Relaxed surfaces of GaPb5Cs6Br18 (P-1)

Miller indices refer to the conventional cell with roughly a = 11.5 Å, b = 14.1 Å, c = 16.3 Å, alpha = 71.5°, beta = 88.0°, gamma = 68.0°. A slab's termination, or an adsorbate's site, needn't be the most stable one. Unless it was free, the lattice is the bulk crystal's, which may come from another functional.

A (01-1) slab (72 Br, 24 Cs, 4 Ga and 20 Pb atoms), relaxed in r2SCAN+rVV10 with the first 59 atoms held:
120
Lattice="11.4765 0 0 5.674 23.9594 0 0 0 33.0767" pbc="T T F"
Br 11.888 8.408 12.863
Br 6.42 18.132 12.893
Pb 5.807 5.646 13.026
Pb 11.545 5.584 13.022
Br 10.89 17.364 13.047
Br 11.213 2.342 13.51
Br 2.922 5.303 13.755
Cs 13.765 14.978 13.763
Cs 8.355 15.008 13.958
Br 14.502 23.523 13.971
Br 6.174 2.886 14.112
Br 6.383 11.625 14.323
Ga 0 0 14.376
Pb 5.738 0 14.376
Br 10.767 12.335 14.429
Br 10.977 21.074 14.64
Br 2.649 0.436 14.78
Cs 8.796 8.951 14.793
Cs 3.385 8.982 14.989
Br 14.228 18.656 14.997
Br 5.937 21.617 15.241
Br 6.261 6.595 15.705
Pb 11.344 18.313 15.726
Pb 5.606 18.376 15.729
Br 10.731 5.828 15.858
Br 5.263 15.552 15.888
Br 8.471 18.069 16.51
Br 14.185 12.193 16.567
Br 10.947 0.852 16.716
Cs 2.415 3.516 16.822
Br 11.818 15.597 16.824
Cs 8.205 3.623 17.116
Pb 5.588 12.668 17.056
Pb 11.329 12.715 17.228
Br 6.122 0.278 17.326
Cs 14.387 21.665 17.334
Br 11.023 9.797 17.579
Br 8.452 13.259 17.615
Cs 8.848 21.708 17.573
Br 2.666 7.095 17.951
Br 5.858 9.96 17.95
Br 11.873 19.402 18.536
Ga 5.525 6.987 18.564
Pb 11.263 6.987 18.564
Br 4.851 18.531 18.592
Br 5.192 4.014 19.178
Br 8.384 6.878 19.177
Br 2.598 0.714 19.513
Br 11.504 4.176 19.549
Cs 7.876 16.224 19.556
Br 4.928 13.696 19.803
Cs 13.813 16.268 19.794
Pb 11.198 1.258 19.9
Cs 2.845 10.35 20.012
Pb 5.462 1.305 20.072
Cs 8.635 10.457 20.307
Br 16.382 22.335 20.304
Br 11.579 13.121 20.413
Br 8.342 1.78 20.562
Br 5.454 11.019 8.509
Br 8.584 22.652 8.555
Cs 8.493 13.332 8.758
Pb 11.452 22.707 8.769
Br 12.05 10.465 8.897
Br 11.43 1.973 9.074
Cs 14.383 13.489 9.142
Pb 5.677 23.178 9.112
Cs 9.471 7.74 9.447
Br 8.625 16.899 9.457
Br 5.655 20.021 9.491
Br 11.682 20.121 9.648
Br 14.289 23.168 9.611
Cs 3.174 7.89 9.691
Br 12.123 5.503 10.13
Br 5.4 4.705 10.177
Ga 11.39 17.014 10.318
Pb 5.816 17.267 10.261
Br 14.379 16.858 10.725
Br 11.285 14.064 10.856
Br 5.982 14.292 11.132
Cs 8.355 2.404 11.199
Br 8.694 10.699 11.167
Cs 2.734 2.491 11.328
Br 10.969 23.824 11.303
Pb 5.798 11.316 11.473
Pb 11.555 11.253 11.685
Cs 8.798 20.499 11.724
Cs 14.534 20.441 11.996
Br 6.221 23.066 11.991
Br 5.598 8.456 12.104
Br 8.693 5.93 12.314
Br 2.944 11.661 12.26
Br 8.303 19.901 20.685
Br 11.569 22.32 20.684
Br 11.683 8.363 21.326
Br 4.781 7.387 21.562
Pb 5.447 19.708 21.609
Pb 11.188 19.697 21.753
Br 8.065 13.43 21.971
Cs 7.607 4.938 22.083
Br 14.032 19.223 22.08
Cs 2.366 4.588 22.237
Br 10.524 16.202 22.308
Br 5.723 16.716 22.357
Br 11.639 1.588 22.636
Pb 5.477 13.92 22.638
Ga 11.605 14.145 22.612
Br 5.027 2.148 22.816
Cs 8.443 23.026 22.848
Br 13.817 14.773 23.08
Br 4.277 10.998 23.2
Cs 14.153 22.898 23.193
Br 8.124 8.501 23.361
Br 10.668 5.419 23.916
Br 5.708 21.058 24.038
Pb 11.003 8.103 24.054
Pb 5.065 8.5 24.081
Br 10.937 12.557 24.122
Br 11.048 20.966 24.225
Br 2.441 7.444 24.707

A (100) slab (36 Br, 12 Cs, 2 Ga and 10 Pb atoms), relaxed in r2SCAN+rVV10 with the first 23 atoms held:
60
Lattice="14.0993 0 0 5.0827 15.4845 0 0 0 27.1103" pbc="T T F"
Cs 13.771 0.034 11.724
Br 10.044 12.123 12.046
Br 14.938 3.393 12.223
Br 9.585 7.757 12.378
Cs 16.444 8.322 12.496
Br 17.051 12.262 12.535
Br 11.732 15.271 12.542
Br 7.907 3.802 12.972
Pb 6.917 6.622 13.103
Ga 9.459 14.364 13.103
Br 5.928 9.442 13.233
Br 10.882 0.982 13.67
Cs 11.49 4.922 13.71
Br 7.185 13.458 13.663
Br 4.25 5.487 13.827
Br 12.996 9.851 13.982
Br 3.791 1.121 14.159
Cs 14.162 13.21 14.481
Pb 4.726 11.613 14.848
Pb 2.092 3.761 14.872
Br 14.583 6.131 15.18
Cs 9.342 9.973 15.312
Br 10.4 13.516 15.503
Br 10.336 9.447 8.63
Br 7.49 2.324 8.897
Br 5.293 13.263 9.114
Cs 9.399 5.869 9.208
Cs 11.777 13.972 9.207
Br 3.768 9.499 9.461
Pb 16.876 12.078 9.619
Br 2.649 5.753 9.656
Pb 14.304 4.633 9.774
Br 15.331 14.867 9.774
Cs 7.155 10.402 10.103
Br 13.861 11.181 10.191
Br 11.376 3.198 10.421
Br 6.233 6.605 10.366
Br 8.582 15.155 10.866
Br 13.128 6.89 10.958
Pb 9.086 1.614 11.122
Cs 4.754 3.152 11.085
Pb 11.704 9.591 11.093
Br 16.543 10.059 15.729
Br 13.958 2.08 15.975
Cs 6.428 2.907 16.122
Br 7.637 6.595 16.23
Pb 11.342 1.072 16.436
Br 17.504 13.818 16.432
Pb 13.756 8.804 16.459
Br 11.284 7.359 16.679
Br 9.987 3.694 16.783
Cs 6.967 14.749 16.987
Cs 4.406 7.502 17.07
Br 6.363 10.938 17.141
Br 8.438 0.014 17.213
Br 3.289 4.148 17.435
Br 12.675 11.193 17.613
Ga 9.424 5.971 18.181
Pb 11.412 13.986 18.156
Br 4.718 0.698 18.592

A (001) slab (36 Br, 12 Cs, 2 Ga and 10 Pb atoms), relaxed in r2SCAN+rVV10 with the first 27 atoms held:
60
Lattice="11.4765 0 0 5.376 13.0342 0 0 0 31.9088" pbc="T T F"
Br 11.135 10.376 12.79
Br 3.349 0.86 13.356
Pb 6.233 0.129 13.694
Pb 0.495 0.174 13.737
Br 11.374 6.173 13.948
Br 6.549 7.005 13.85
Br 14.482 12.472 14.138
Br 6.6 2.942 14.636
Cs 15.077 9.101 15.286
Br 11.64 2.971 15.446
Cs 9.14 8.981 15.496
Br 3.075 5.248 15.698
Br 6.626 11.488 16.03
Pb 6.165 5.322 16.289
Ga 11.903 5.322 16.289
Br 11.08 12.191 16.547
Br 9.254 5.396 16.879
Cs 3.19 1.663 17.081
Br 12.166 7.673 17.131
Cs 8.729 1.543 17.291
Br 5.729 7.703 17.941
Br 14.7 11.207 18.439
Br 12.432 4.471 18.629
Br 5.781 3.639 18.727
Pb 11.835 10.47 18.84
Pb 6.096 10.516 18.883
Br 8.981 9.784 19.221
Br 8.733 3.399 8.481
Ga 6.096 2.818 8.643
Pb 11.661 2.76 8.635
Br 11.933 9.67 8.911
Br 2.891 2.071 9.229
Br 11.994 5.294 9.696
Cs 9.144 11.796 10.17
Br 5.62 5.057 10.396
Br 8.695 7.904 10.406
Cs 14.372 11.561 10.628
Br 6.586 1.122 10.87
Br 11.019 1.614 11.144
Pb 11.573 7.996 11.097
Pb 5.902 7.777 11.2
Br 14.477 8.06 11.896
Cs 8.776 4.314 12.035
Br 6.158 10.848 12.071
Cs 2.717 4.189 12.307
Br 1.021 0.3 19.595
Br 11.511 12.95 20.254
Cs 9.8 6.496 20.433
Br 9.328 2.735 20.576
Cs 3.44 6.596 20.815
Br 12.405 9.206 21.34
Pb 6.517 3.027 21.457
Pb 12.223 2.832 21.6
Br 5.686 9.692 21.584
Cs 14.695 12.203 21.926
Br 3.67 2.736 22.041
Br 6.695 5.698 22.057
Cs 8.505 12.057 22.223
Br 12.096 5.331 22.85
Br 11.844 0.997 23.672

A (111) slab (72 Br, 24 Cs, 4 Ga and 20 Pb atoms), relaxed in r2SCAN+rVV10 with the first 68 atoms held:
120
Lattice="14.3912 0 0 -4.8867 17.2392 0 0 0 34.9483" pbc="T T F"
Cs 0.243 5.461 12.453
Br -2.863 15.111 12.573
Br 3.569 7.573 12.683
Pb 11.846 1.609 12.832
Pb 2.207 10.228 12.832
Br 0.846 12.883 12.981
Br 7.277 5.346 13.091
Cs 4.172 14.995 13.212
Br 3.469 3.415 13.281
Br 11.301 4.505 13.346
Br 8.784 12.225 13.648
Cs -2.303 10.799 13.926
Br 4.548 11.427 14.124
Pb 9.474 6.566 14.433
Pb -0.32 15.27 14.387
Br -0.124 1.919 14.555
Cs 6.855 2.174 14.949
Br 10.193 0.884 15.16
Br 7.596 8.634 15.423
Br 0.965 9.483 15.625
Cs 9.471 15.641 15.584
Br 3.363 0.359 15.912
Pb 6.94 11.583 15.91
Pb 2.235 3.009 15.961
Br 12.148 7.694 15.993
Br 1.965 15.598 16.084
Br 0.77 5.854 16.316
Cs 4.26 7.611 16.268
Br -1.619 13.4 16.306
Br 6.231 14.336 16.363
Br 8.886 4.932 16.83
Cs 12.126 3.429 17.144
Br 4.678 4.116 17.193
Ga -0.225 7.891 17.474
Ga 4.527 16.511 17.474
Br 9.262 11.666 17.755
Cs 1.815 12.353 17.804
Br 5.055 10.85 18.118
Br 7.709 1.447 18.585
Br 1.168 2.382 18.643
Br -1.221 9.928 18.632
Cs 9.68 8.171 18.68
Br 11.975 0.184 18.865
Pb 7.001 4.199 19.039
Br 1.792 8.088 18.956
Pb -2.686 12.773 18.987
Br -3.814 15.423 19.036
Br -1.415 6.299 19.323
Cs 4.469 0.141 19.364
Br 6.344 7.148 19.525
Br 3.747 14.898 19.788
Cs 7.085 13.608 19.999
Br -0.327 13.863 20.394
Pb 4.466 9.217 20.515
Pb -0.131 0.512 20.561
Br 9.393 4.355 20.824
Cs 1.852 4.983 21.022
Br 5.157 3.557 21.3
Br 2.639 11.278 21.602
Cs 9.769 0.787 21.737
Br 10.472 12.367 21.667
Br 6.664 10.437 21.857
Br 13.095 2.899 21.968
Pb 11.733 5.554 22.116
Pb 2.094 14.174 22.116
Br 10.372 8.209 22.265
Br 2.412 0.672 22.375
Cs -0.693 10.321 22.496
Ga -0.102 3.986 8.516
Br -0.316 16.32 8.48
Br -4.429 15.71 8.903
Cs 6.539 16.351 8.892
Br 12.663 5.885 9.193
Br 2.147 4.68 9.504
Br 6.455 6.954 9.454
Cs 0.359 13.006 9.485
Pb 6.892 0.093 9.625
Br 6.905 12.917 9.729
Br 3.38 14.848 9.657
Br 5.927 3.014 9.769
Pb 11.82 8.875 9.784
Cs 9.22 4.739 10.148
Br 13.438 2.327 10.323
Br 3.177 10.871 10.327
Br -2.951 11.635 10.251
Cs 2.524 0.924 10.757
Pb 9.284 13.877 10.954
Br 9.497 1.297 11.135
Pb 4.834 5.325 11.074
Br -0.388 8.913 11.466
Cs 6.546 9.859 11.551
Br 10.005 8.199 11.794
Br 1.032 17.04 12.306
Br 7.584 15.977 12.388
Br 1.494 17.104 22.532
Br 8.233 16.066 22.89
Cs 7.212 6.28 23.137
Br 3.802 7.614 23.128
Br -0.178 6.794 23.431
Br 4.551 14.644 23.768
Pb 4.543 1.934 23.851
Pb 9.223 10.457 23.94
Cs -2.762 14.493 24.382
Br 0.693 13.463 24.538
Br 2.728 4.119 24.551
Cs 4.654 11.046 24.742
Br 10.582 5.118 24.841
Cs 0.173 1.801 25.104
Br 7.237 2.997 25.202
Pb 1.965 7.141 25.22
Br 10.661 1.186 25.44
Br -2.82 10.889 25.357
Br 7.849 12.743 25.41
Pb 7.115 15.412 25.437
Br 7.533 8.806 25.565
Br 1.402 9.792 25.551
Br 3.715 0.283 26.026
Cs 2.205 16.376 25.958
Ga 9.513 3.292 26.153
Br 9.414 16.068 26.859

A (012) slab (72 Br, 24 Cs, 4 Ga and 20 Pb atoms), relaxed in r2SCAN+rVV10 with the first 74 atoms held:
120
Lattice="11.4765 0 0 -1.151 25.836 0 0 0 34.674" pbc="T T F"
Br 5.398 23.737 12.498
Br 1.924 21.225 12.935
Br 0.044 14.789 13.25
Br 6.214 2.14 13.394
Br 2.71 8.636 13.416
Br 8.469 7.394 13.489
Ga -0.149 8.015 13.453
Pb 5.589 8.015 13.453
Br 4.965 13.89 13.511
Ga -0.724 20.933 13.453
Pb 5.014 20.933 13.453
Br 11.135 1.24 13.656
Br 8.103 20.641 13.971
Br 4.63 18.128 14.408
Br 0.587 5.324 14.498
Cs 8.057 12.139 14.488
Cs 1.991 11.956 14.563
Br -0.195 18.855 14.825
Cs 2.449 24.565 14.9
Cs 7.989 24.343 14.998
Br 5.057 5.652 15.209
Br 8.154 16.101 15.34
Br -0.461 22.318 15.53
Br 3.005 2.119 15.987
Pb 0.133 2.939 16.043
Br 5.83 9.625 15.958
Pb 5.29 15.695 16.045
Pb -0.446 15.852 15.959
Pb 5.871 2.95 16.104
Br 8.725 3.728 16.207
Br 10.995 9.302 16.202
Br 4.578 21.859 16.198
Br 2.41 15.329 16.621
Br 6.626 0.202 16.92
Br 10.469 13.217 16.979
Cs 2.531 7.388 17.061
Cs 8.218 7.126 17.233
Cs 8.337 19.37 17.441
Cs 2.547 19.108 17.613
Br 6.085 13.279 17.695
Br 11.08 0.458 17.754
Br 2.668 11.166 18.053
Br 0.5 4.636 18.476
Br 5.56 17.194 18.472
Br 7.83 22.768 18.467
Pb -0.212 10.8 18.629
Pb -0.793 23.546 18.57
Pb 4.945 23.557 18.631
Pb 5.524 10.644 18.715
Br -0.752 16.87 18.716
Br 2.073 24.376 18.687
Br 5.539 4.177 19.144
Br 8.401 10.395 19.334
Br 0.021 20.844 19.465
Cs 8.566 2.153 19.676
Cs 2.629 1.931 19.774
Br 5.273 7.641 19.849
Cs 3.087 14.54 20.111
Cs 8.498 14.357 20.186
Br 4.491 21.172 20.177
Br 0.448 8.368 20.266
Br 8.451 5.855 20.703
Br 5.42 25.256 21.018
Pb 0.064 5.563 21.221
Ga 5.802 5.563 21.221
Br 0.113 12.606 21.163
Pb -0.511 18.481 21.221
Ga 5.227 18.481 21.221
Br 8.086 19.102 21.185
Br 2.368 17.86 21.258
Br 10.341 24.356 21.28
Br 5.034 11.706 21.424
Br 3.154 5.271 21.739
Br 11.157 2.758 22.176
Br -0.955 24.404 8.358
Br 4.628 24.183 8.599
Cs 1.693 22.479 9.67
Cs 7.656 22.592 9.748
Br 0.535 2.942 10
Br 4.731 15.91 10.107
Br 8.712 0.662 10.361
Pb 5.903 0.095 10.744
Pb 0.14 0.248 10.689
Br 5.078 20.01 10.709
Pb 5.248 13.211 10.797
Br 2.401 12.441 10.882
Pb -0.448 13.15 10.937
Br 8.202 14.011 11.238
Br 10.518 19.594 11.369
Br 1.89 25.657 11.561
Br 6.163 10.409 11.945
Cs 2.175 17.598 11.924
Cs 7.426 17.426 12.012
Br 10.288 23.052 12.196
Cs 9.239 3.955 12.365
Br 10.645 10.896 12.399
Cs 2.908 3.43 12.604
Cs 2.17 23.066 22.07
Br 5.909 15.6 22.275
Cs 7.316 22.541 22.309
Br 6.266 3.444 22.478
Cs 2.903 8.898 22.75
Cs 9.129 9.069 22.662
Br 10.391 16.087 22.729
Br 3.188 0.839 23.113
Br 6.036 6.901 23.305
Br 8.353 12.484 23.436
Pb 5.526 13.346 23.737
Br 2.677 14.055 23.792
Pb 0.326 0.565 23.93
Pb -0.17 13.285 23.877
Pb 6.089 0.412 23.985
Br 0 6.486 23.965
Br 8.993 -0.002 24.313
Br 0.347 10.585 24.567
Br 4.543 23.554 24.674
Cs 8.899 3.903 24.926
Cs 3.385 4.017 25.004
Br 0.45 2.313 26.075
Br 6.033 2.092 26.316

A (10-2) slab (72 Br, 24 Cs, 4 Ga and 20 Pb atoms), relaxed in r2SCAN+rVV10 with the first 36 atoms held:
120
Lattice="14.0993 0 0 -0.2647 24.9124 0 0 0 29.5044" pbc="T T F"
Ga 0 0 13.411
Pb 6.963 4.167 13.387
Pb 13.933 8.384 13.385
Pb 6.917 12.456 13.411
Pb -0.098 16.528 13.437
Pb 6.872 20.745 13.435
Br 4.115 20.677 14.531
Br 11.561 24.905 14.476
Br 4.223 4.161 14.581
Br 11.073 8.443 14.65
Br 11.449 16.474 14.737
Br 0.32 22.826 14.748
Br 4.25 12.466 14.757
Br 0.486 5.903 14.95
Br 7.386 6.692 14.942
Br 0.483 13.954 14.931
Br 7.574 14.939 14.854
Br 7.328 23.314 14.89
Cs 4.704 0.554 15.122
Cs 4.492 8.804 15.075
Cs 11.77 3.595 15.229
Cs 11.49 12.066 15.174
Cs 4.752 17.119 15.223
Cs 11.65 20.102 15.262
Br 0.941 1.582 15.406
Br 0.954 18.215 15.629
Br 7.964 19.131 15.552
Br 8.064 2.497 15.703
Br 0.839 9.994 15.678
Br 7.907 10.846 15.73
Pb 2.02 20.819 16.605
Pb 9.366 0.016 16.669
Pb 2.188 4.17 16.69
Pb 9.109 8.325 16.71
Ga 9.105 16.626 16.69
Pb 2.092 12.434 16.775
Br 3.107 6.52 8.541
Br 9.582 14.174 8.609
Br 2.624 14.819 8.642
Cs 13.618 0.532 8.711
Cs 6.034 4.11 8.692
Br 9.297 5.805 8.741
Br 3.47 10.486 8.708
Br 9.884 22.712 8.692
Br 2.027 23.165 8.692
Br 10.149 1.806 8.822
Br 10.409 9.985 8.785
Br 3.366 19.015 8.803
Cs 7.04 11.642 8.91
Cs 7.092 20.327 8.937
Br 2.746 2.333 8.985
Cs 0.347 8.819 9.017
Cs 0.082 17.257 8.973
Ga 4.933 8.328 9.134
Br 10.361 18.559 9.058
Pb 11.415 12.427 9.845
Pb 11.21 4.203 9.86
Pb 4.444 16.571 9.891
Pb 4.022 0 10.052
Pb 11.494 20.888 10.118
Br 5.909 14.144 11.21
Br 12.899 14.866 11.238
Br 5.65 22.64 11.204
Br 12.859 6.534 11.274
Br 5.856 6.045 11.538
Br 13.063 23.408 11.549
Cs 2.217 4.82 11.65
Cs 9.067 8.051 11.625
Cs 2.466 12.577 11.586
Cs 2.186 21.042 11.612
Br 6.104 1.867 11.697
Cs 9.336 16.097 11.747
Cs 8.954 24.713 11.709
Br 6.405 18.31 11.819
Br 13.308 10.834 11.885
Br 6.033 10.054 11.982
Br 9.636 12.207 12.046
Br 13.28 19.048 12.018
Br 13.627 2.079 12.116
Br 2.377 8.444 12.136
Br 2.725 16.742 12.098
Br 9.796 3.958 12.274
Br 9.708 21.046 12.269
Br 2.218 24.833 12.48
Br 3.648 6.737 17.926
Br 3.207 15.097 17.881
Br 10.418 22.458 17.869
Br 3.368 23.312 17.878
Br 10.485 5.78 17.964
Cs 6.626 13.346 17.993
Br 10.281 13.995 18.037
Cs 13.442 16.053 18.034
Cs 13.71 24.385 18.075
Cs 6.84 4.588 18.154
Cs 13.935 7.763 18.195
Cs 6.872 21.203 18.161
Br 4.035 2.367 18.31
Br 11.134 9.926 18.278
Br 3.833 19.277 18.285
Br 11.17 1.754 18.427
Br 4.223 10.443 18.422
Br 6.758 16.838 18.408
Br -0.193 20.842 18.408
Br 0.056 4.216 18.628
Br 10.682 18.517 18.569
Br 7.057 24.861 18.576
Br -0.095 12.476 18.685
Br 6.907 7.981 19.451
Ga 4.609 8.36 19.451
Pb 3.948 16.944 19.902
Pb 4.311 0.118 20.001
Pb 10.947 12.172 20.005
Pb 11.212 4.007 20.076
Pb 11.122 20.751 20.099
Br 8.341 11.588 20.572
Br 1.344 17.262 20.711
Br 1.785 0.313 20.957
Br 8.677 3.678 20.99
Br 8.614 20.822 21.184
Br 3.524 8.147 21.44

A (-111) slab (72 Br, 24 Cs, 4 Ga and 20 Pb atoms), relaxed in r2SCAN+rVV10 with the first 68 atoms held:
120
Lattice="17.9184 0 0 -7.6535 18.6689 0 0 0 32.8492" pbc="T T F"
Br 9.693 1.409 12.498
Br 1.207 1.675 12.708
Br 9.904 16.988 12.776
Cs 1.529 16.54 13.14
Pb 7.125 2.871 13.177
Pb 3.174 12.147 13.297
Br 14.271 7.67 13.5
Cs 4.662 7.857 13.49
Br 12.605 3.928 13.701
Br 4.511 4.221 13.79
Br 8.139 8.719 14.134
Cs -3.917 18.011 14.074
Br -5.177 14.182 14.177
Br 8.808 12.837 14.253
Pb 1.585 4.308 14.388
Pb -2.242 13.643 14.388
Br 4.627 14.449 14.524
Br 0.693 13.104 14.599
Br 5.296 18.566 14.643
Cs -0.566 9.275 14.703
Br -1.341 4.396 14.986
Br 8.484 4.689 15.076
Cs 16.426 0.76 15.287
Br 6.817 0.947 15.277
Pb 10.261 15.139 15.479
Pb 13.964 5.746 15.6
Cs 11.906 10.746 15.637
Br 3.531 10.297 16.001
Br 1.963 6.941 16.069
Br 11.395 7.208 16.279
Cs 10.487 1.967 16.432
Br -1.995 15.773 16.408
Pb 8.538 7.219 16.644
Br -2.604 11.679 16.611
Pb 4.742 16.496 16.696
Br 1.901 16.955 16.675
Br -6.247 17.418 16.734
Br 2.101 2.756 16.819
Br 7.758 15.995 16.818
Cs 6.535 12.27 17
Br 5.401 7.507 17.311
Cs 5.635 3.6 17.522
Br -2.51 7.471 17.549
Ga 3.17 8.617 17.831
Br 10.835 13.551 17.774
Ga -0.657 17.951 17.831
Br 13.423 3.683 17.888
Br 8.85 9.762 18.113
Cs 0.705 13.633 18.14
Br 0.939 9.727 18.351
Cs -0.195 4.963 18.662
Br 16.5 1.239 18.844
Br 4.24 14.478 18.843
Br 4.934 18.484 18.928
Br 4.439 0.279 18.987
Pb 1.598 0.737 18.966
Pb -2.198 10.015 19.018
Br 8.944 5.554 19.051
Cs -4.147 15.267 19.23
Br 8.335 1.46 19.254
Br 12.863 10.026 19.383
Br 4.377 10.292 19.593
Br 2.809 6.936 19.661
Cs 12.352 6.488 20.025
Pb 10.295 11.488 20.062
Pb 13.998 2.095 20.183
Br -0.477 16.287 20.385
Cs 7.833 16.473 20.375
Br -2.67 14.299 8.312
Br 0.174 0.302 9.239
Pb -2.314 16.752 9.613
Br 12.734 6.773 9.804
Br -1.201 8.277 9.81
Pb 1.693 7.731 9.879
Br 4.402 6.648 10.083
Cs -0.395 12.062 10.117
Cs 3.463 3.249 10.239
Br 9.212 13.1 10.182
Ga 13.837 9.033 10.508
Cs -5.198 13.245 10.719
Br -4.814 16.876 10.671
Br 4.301 17.444 10.802
Br 2.663 13.731 11.046
Br 5.791 0.891 11.369
Cs 15.385 5.142 11.376
Ga 17.624 0.271 11.47
Cs 6.429 14.746 11.522
Br 1.015 5.573 11.573
Br 15.596 1.445 11.762
Br -1.473 15.334 11.856
Br 1.833 9.599 11.966
Pb 8.669 11.01 12.044
Br 5.623 11.187 11.962
Pb 12.442 1.157 12.141
Br 11.434 10.15 12.092
Br -2.683 11.358 12.594
Cs 10.693 6.698 12.688
Br 7.69 12.887 20.394
Br -1.949 12.66 20.61
Br 1.801 2.868 20.937
Cs 6.734 7.899 20.854
Br -6.538 17.344 20.902
Br 5.596 4.349 21.028
Br 15.167 4.439 21.192
Br -1.744 8.377 21.248
Pb 4.733 13.097 21.311
Br 11.366 2.793 21.523
Pb 8.474 3.238 21.45
Cs 2.59 17.79 21.488
Br 1.866 13.135 21.689
Br 9.842 9.468 21.874
Cs 1.569 9.489 21.96
Pb -1.015 14.514 22.481
Cs 4.198 0.613 22.581
Pb 3.297 5.119 22.574
Br 5.181 15.525 22.591
Br -3.509 15.588 22.825
Br 7.79 1.124 23.12
Br 4.299 7.661 23.433
Br 4.072 3.561 24.638
